Relaxed structures: Im-3m Li(110) on Pnma Pd3B(010)

16 cells of Li(110) on 5 of Pd3B(010), with [3-35] along [10-2]; the film is strained by −0.4% and −2.3% in the plane and +1.0% along its normal. The learned potential PET-MAD placed the film on the substrate, for up to three pairs of terminations. DFT then relaxed up to 6 Å on each side of the interface, with the rest of the substrate held and the rest of the film rigid, and the same atoms of each slab alone.

The interface (B40Li80Pd120), relaxed in r2SCAN+rVV10:
240
Lattice="-9.7034 5.4737 0 -4.8517 -10.9473 0 0 0 38.4" pbc="T T F"
Pd -8.124 -6.522 6.763
Pd -3.272 -6.522 6.763
Pd -13.724 -3.783 6.761
Pd -8.872 -3.783 6.761
Pd -4.02 -3.783 6.761
Pd -8.124 -1.048 6.763
Pd -3.272 -1.048 6.763
Pd -8.872 1.691 6.761
Pd -4.02 1.691 6.761
Pd -8.124 4.426 6.763
Pd -6.481 -8.459 7.99
Pd -10.508 -5.723 7.995
Pd -5.657 -5.723 7.995
Pd -11.333 -2.985 7.99
Pd -6.481 -2.986 7.99
Pd -1.63 -2.986 7.99
Pd -10.508 -0.249 7.995
Pd -5.657 -0.249 7.995
Pd -0.805 -0.249 7.995
Pd -6.481 2.488 7.99
B -9.379 -7.624 8.07
B -4.527 -7.624 8.07
B -12.461 -4.886 8.066
B -7.61 -4.886 8.066
B -2.758 -4.886 8.066
B -9.379 -2.15 8.07
B -4.527 -2.15 8.07
B -7.61 0.587 8.066
B -2.758 0.587 8.066
B -9.379 3.324 8.07
Pd -8.146 -6.463 9.437
Pd -3.294 -6.463 9.437
Pd -13.691 -3.727 9.435
Pd -8.839 -3.727 9.435
Pd -3.987 -3.727 9.435
Pd -8.146 -0.989 9.437
Pd -3.294 -0.989 9.437
Pd -8.839 1.747 9.435
Pd -3.987 1.747 9.435
Pd -8.146 4.485 9.437
Pd -6.415 -9.994 10.465
Pd -10.569 -7.258 10.466
Pd -5.717 -7.258 10.466
Pd -11.266 -4.521 10.465
Pd -6.415 -4.521 10.465
Pd -10.569 -1.784 10.466
Pd -5.717 -1.784 10.466
Pd -0.866 -1.784 10.466
Pd -11.266 0.953 10.465
Pd -6.415 0.953 10.465
B -5.167 -8.822 11.834
Pd -8.039 -8.002 11.834
B -11.814 -6.085 11.834
B -6.963 -6.085 11.834
Pd -13.793 -5.266 11.834
Pd -8.941 -5.266 11.834
Pd -4.09 -5.266 11.834
B -10.018 -3.348 11.834
B -5.167 -3.348 11.834
Pd -12.891 -2.529 11.834
Pd -8.039 -2.529 11.834
Pd -3.188 -2.529 11.834
B -11.814 -0.612 11.834
B -6.963 -0.612 11.834
B -2.111 -0.612 11.834
Pd -8.941 0.208 11.834
Pd -4.09 0.208 11.834
B -10.018 2.125 11.834
B -5.167 2.125 11.834
Pd -8.039 2.945 11.834
Pd -6.431 -9.963 13.194
Pd -10.55 -7.226 13.194
Pd -5.698 -7.226 13.194
Pd -11.283 -4.489 13.194
Pd -6.431 -4.489 13.194
Pd -10.55 -1.752 13.194
Pd -5.698 -1.752 13.194
Pd -0.847 -1.752 13.194
Pd -11.283 0.985 13.194
Pd -6.431 0.985 13.194
Pd -8.124 -6.458 14.278
Pd -3.272 -6.458 14.278
Pd -13.709 -3.722 14.278
Pd -8.857 -3.722 14.278
Pd -4.005 -3.722 14.278
Pd -8.124 -0.985 14.278
Pd -3.272 -0.985 14.278
Pd -8.857 1.752 14.278
Pd -4.005 1.752 14.278
Pd -8.124 4.489 14.278
Pd -6.516 -8.418 15.638
B -9.388 -7.599 15.638
B -4.537 -7.599 15.638
Pd -10.465 -5.682 15.638
Pd -5.614 -5.682 15.638
B -12.444 -4.862 15.638
B -7.592 -4.862 15.638
B -2.741 -4.862 15.638
Pd -11.367 -2.945 15.638
Pd -6.516 -2.945 15.638
Pd -1.664 -2.945 15.638
B -9.388 -2.125 15.638
B -4.537 -2.125 15.638
Pd -10.465 -0.208 15.638
Pd -5.614 -0.208 15.638
Pd -0.762 -0.208 15.638
B -7.592 0.612 15.638
B -2.741 0.612 15.638
Pd -6.516 2.529 15.638
B -9.388 3.348 15.638
Pd -8.115 -6.45 16.992
Pd -3.274 -6.446 16.992
Pd -13.725 -3.708 16.987
Pd -8.861 -3.707 16.99
Pd -4.006 -3.708 16.991
Pd -8.124 -0.972 16.997
Pd -3.265 -0.974 16.993
Pd -8.869 1.765 16.989
Pd -4.002 1.762 16.993
Pd -8.131 4.498 16.995
Pd -10.552 -7.232 18.049
Pd -11.3 -4.485 18.045
Pd -6.442 -9.96 18.105
Pd -5.701 -7.228 18.099
Pd -6.44 -4.485 18.07
Pd -10.563 -1.752 18.058
Pd -5.698 -1.756 18.069
Pd -0.857 -1.754 18.105
Pd -11.289 0.992 18.09
Pd -6.44 0.985 18.051
Pd -8.025 -8.004 19.427
B -11.847 -6.089 19.371
B -6.956 -6.079 19.426
Pd -13.823 -5.26 19.408
Pd -8.943 -5.269 19.4
Pd -4.101 -5.263 19.399
B -10.013 -3.351 19.377
B -5.166 -3.349 19.408
Pd -12.918 -2.521 19.417
Pd -8.034 -2.53 19.424
Pd -3.183 -2.522 19.427
B -11.82 -0.591 19.43
B -6.98 -0.608 19.399
Pd -8.959 0.211 19.422
Pd -4.086 0.198 19.416
B -5.149 2.121 19.381
Pd -8.048 2.942 19.413
B -5.219 -8.803 19.468
B -2.09 -0.594 19.472
B -10.045 2.149 19.46
Pd -10.522 -7.212 20.747
Pd -11.314 -4.487 20.744
Pd -6.421 -4.501 20.804
Pd -5.675 -1.751 20.784
Pd -10.553 -1.75 20.756
Pd -11.306 1.009 20.839
Pd -6.443 0.998 20.755
Pd -6.451 -9.964 20.877
Pd -5.702 -7.218 20.864
Pd -0.832 -1.739 20.866
Li -13.791 -3.777 21.548
Li -8.08 -6.458 21.569
Li -3.33 -6.432 21.565
Li -8.921 -3.713 21.575
Li -4.008 -3.749 21.607
Li -3.208 -1.05 21.612
Li -8.093 -0.987 21.602
Li -8.884 1.737 21.593
Li -4.039 1.739 21.591
Li -8.097 4.504 21.554
Li -11.61 -2.934 22.716
Li -10.386 -5.676 22.791
Li -6.58 -3.038 22.801
Li -10.482 -0.318 22.804
Li -5.578 -0.251 22.809
Li -6.547 2.565 22.795
Li -6.616 -8.398 23.042
Li -5.67 -5.701 23.197
Li -1.512 -2.895 23.223
Li -0.599 -0.136 23.15
Li -9.101 -7.488 24.54
Li -4.394 -2.528 24.477
Li -3.172 0.34 24.459
Li -4.173 -8.158 24.568
Li -2.851 -5.356 24.579
Li -8.141 -4.622 24.615
Li -8.395 3.644 24.625
Li -10.022 -2.343 24.698
Li -9.016 0.878 24.695
Li -11.829 -4.86 24.78
Li -7.261 -1.375 24.816
Li -5.996 1.249 24.996
Li -5.715 -8.664 27.055
Li -11.174 -7.296 27.055
Li -7.838 -6.612 27.055
Li -4.502 -5.927 27.055
Li -13.296 -5.243 27.055
Li -9.961 -4.559 27.055
Li -6.625 -3.875 27.055
Li -3.29 -3.191 27.055
Li -12.083 -2.506 27.055
Li -8.748 -1.822 27.055
Li -5.412 -1.138 27.055
Li -2.077 -0.454 27.055
Li -10.87 0.231 27.055
Li -7.535 0.915 27.055
Li -4.199 1.599 27.055
Li -9.657 2.967 27.055
Li -7.379 -9.018 29.489
Li -4.044 -8.334 29.489
Li -9.502 -6.966 29.489
Li -6.166 -6.281 29.489
Li -2.831 -5.597 29.489
Li -11.624 -4.913 29.489
Li -8.289 -4.229 29.489
Li -4.953 -3.545 29.489
Li -1.618 -2.86 29.489
Li -10.412 -2.176 29.489
Li -7.076 -1.492 29.489
Li -3.74 -0.808 29.489
Li -0.405 -0.123 29.489
Li -9.198 0.561 29.489
Li -5.863 1.245 29.489
Li -7.986 3.297 29.489
Li -5.714 -8.664 31.867
Li -11.172 -7.295 31.867
Li -7.837 -6.611 31.867
Li -4.501 -5.927 31.867
Li -13.295 -5.243 31.867
Li -9.959 -4.558 31.867
Li -6.624 -3.874 31.867
Li -3.288 -3.19 31.867
Li -12.082 -2.506 31.867
Li -8.746 -1.822 31.867
Li -5.411 -1.137 31.867
Li -2.075 -0.453 31.867
Li -10.869 0.231 31.867
Li -7.533 0.915 31.867
Li -4.198 1.6 31.867
Li -9.656 2.968 31.867

The strained slab of Im-3m Li(110) alone (Li80), relaxed in r2SCAN+rVV10:
80
Lattice="-9.7034 5.4737 0 -4.8517 -10.9473 0 0 0 23.04" pbc="T T F"
Li -5.682 -8.598 6.711
Li -11.14 -7.229 6.711
Li -7.805 -6.545 6.711
Li -4.469 -5.861 6.711
Li -13.263 -5.177 6.711
Li -9.927 -4.492 6.711
Li -6.592 -3.808 6.711
Li -3.256 -3.124 6.711
Li -12.05 -2.44 6.711
Li -8.714 -1.755 6.711
Li -5.379 -1.071 6.711
Li -2.043 -0.387 6.711
Li -10.837 0.297 6.711
Li -7.501 0.981 6.711
Li -4.166 1.666 6.711
Li -9.624 3.034 6.711
Li -7.348 -8.949 9.088
Li -4.012 -8.265 9.088
Li -9.47 -6.896 9.088
Li -6.135 -6.212 9.088
Li -2.799 -5.528 9.088
Li -11.593 -4.844 9.088
Li -8.257 -4.16 9.088
Li -4.922 -3.475 9.088
Li -1.586 -2.791 9.088
Li -10.38 -2.107 9.088
Li -7.044 -1.423 9.088
Li -3.709 -0.739 9.088
Li -0.373 -0.054 9.088
Li -9.167 0.63 9.088
Li -5.832 1.314 9.088
Li -7.954 3.367 9.088
Li -5.683 -8.6 11.517
Li -11.141 -7.231 11.517
Li -7.805 -6.547 11.517
Li -4.47 -5.863 11.517
Li -13.264 -5.179 11.517
Li -9.928 -4.494 11.517
Li -6.592 -3.81 11.517
Li -3.257 -3.126 11.517
Li -12.051 -2.442 11.517
Li -8.715 -1.758 11.517
Li -5.38 -1.073 11.517
Li -2.044 -0.389 11.517
Li -10.838 0.295 11.517
Li -7.502 0.979 11.517
Li -4.167 1.663 11.517
Li -9.625 3.032 11.517
Li -7.346 -8.954 13.95
Li -4.011 -8.27 13.95
Li -9.469 -6.901 13.95
Li -6.133 -6.217 13.95
Li -2.798 -5.533 13.95
Li -11.592 -4.848 13.95
Li -8.256 -4.164 13.95
Li -4.921 -3.48 13.95
Li -1.585 -2.796 13.95
Li -10.379 -2.112 13.95
Li -7.043 -1.428 13.95
Li -3.708 -0.743 13.95
Li -0.372 -0.059 13.95
Li -9.166 0.625 13.95
Li -5.83 1.309 13.95
Li -7.953 3.362 13.95
Li -5.681 -8.599 16.329
Li -11.139 -7.231 16.329
Li -7.804 -6.547 16.329
Li -4.468 -5.862 16.329
Li -13.262 -5.178 16.329
Li -9.927 -4.494 16.329
Li -6.591 -3.81 16.329
Li -3.256 -3.126 16.329
Li -12.049 -2.441 16.329
Li -8.714 -1.757 16.329
Li -5.378 -1.073 16.329
Li -2.043 -0.389 16.329
Li -10.836 0.296 16.329
Li -7.501 0.98 16.329
Li -4.165 1.664 16.329
Li -9.623 3.032 16.329
